Trigonal Y2S2Se from first principles

Y2S2Se was modelled from Sc2S2Se (P-3m1; itself a randomly generated crystal) by replacing Sc by Y.

Structure relaxed by PBE+D3(BJ) in a DFT program. Relaxed separately: the machine-learned potential PET-OMat-S+D3(BJ).

Computing times, on virtual CPUs of a shared Intel Xeon (Granite Rapids) server
Method | k-points | One run
PBE+D3(BJ) | 8×8×3 | 19 s on 1 CPU
PET-OMat-S+D3(BJ) | n/a | under 1 s on 1 CPU
One run is the wall time to compute the 5-atom cell from scratch, at fixed geometry with those k-points, plus any analysis of its bands, orbitals and charges, which differs between methods.

A machine-learned potential finds that this structure, once disturbed, distorts and gains at least 408 meV per atom. The formation energy's elemental references include the S8 molecule. In PBE+D3(BJ), the valence edge lies off the points of symmetry and was only roughly located, which at times puts the hole mass 10% or more off.

{"space_group": "P-3m1 (No. 164)", "abc_angstrom": [4.291, 4.291, 10.061], "angles": [90, 90, 120], "sites": [["S", "2d", 0.6667, 0.3333, 0.1541], ["Y", "2c", 0, 0, 0.2432], ["Se", "1b", 0, 0, 0.5]]}

Y has 3 S at 2.63 and 1 Se at 2.58 Å.

Property | Method and value
Band gap (eV) | PBE+D3(BJ) gives 1.49
Formation energy (eV/atom) | PBE+D3(BJ) gives −1.652, PET-OMat-S+D3(BJ) gives −1.656
Volume per atom (Å³) | PBE+D3(BJ) gives 32.09, PET-OMat-S+D3(BJ) gives 32.09
Harmonic-mean electron mass (m_e) | PBE+D3(BJ) gives 0.920
Harmonic-mean hole mass (m_e) | PBE+D3(BJ) gives 1.36
Highest TO phonon at Γ (cm⁻¹) | PBE+D3(BJ) gives 303, PET-OMat-S+D3(BJ) gives 305

In PBE+D3(BJ) the gap is indirect; the valence edge is mainly Se p; the conduction edge is mainly Y d.

At 0 K, PBE+D3(BJ) finds it unstable, with imaginary vibration at the zone centre (down to 38i cm⁻¹).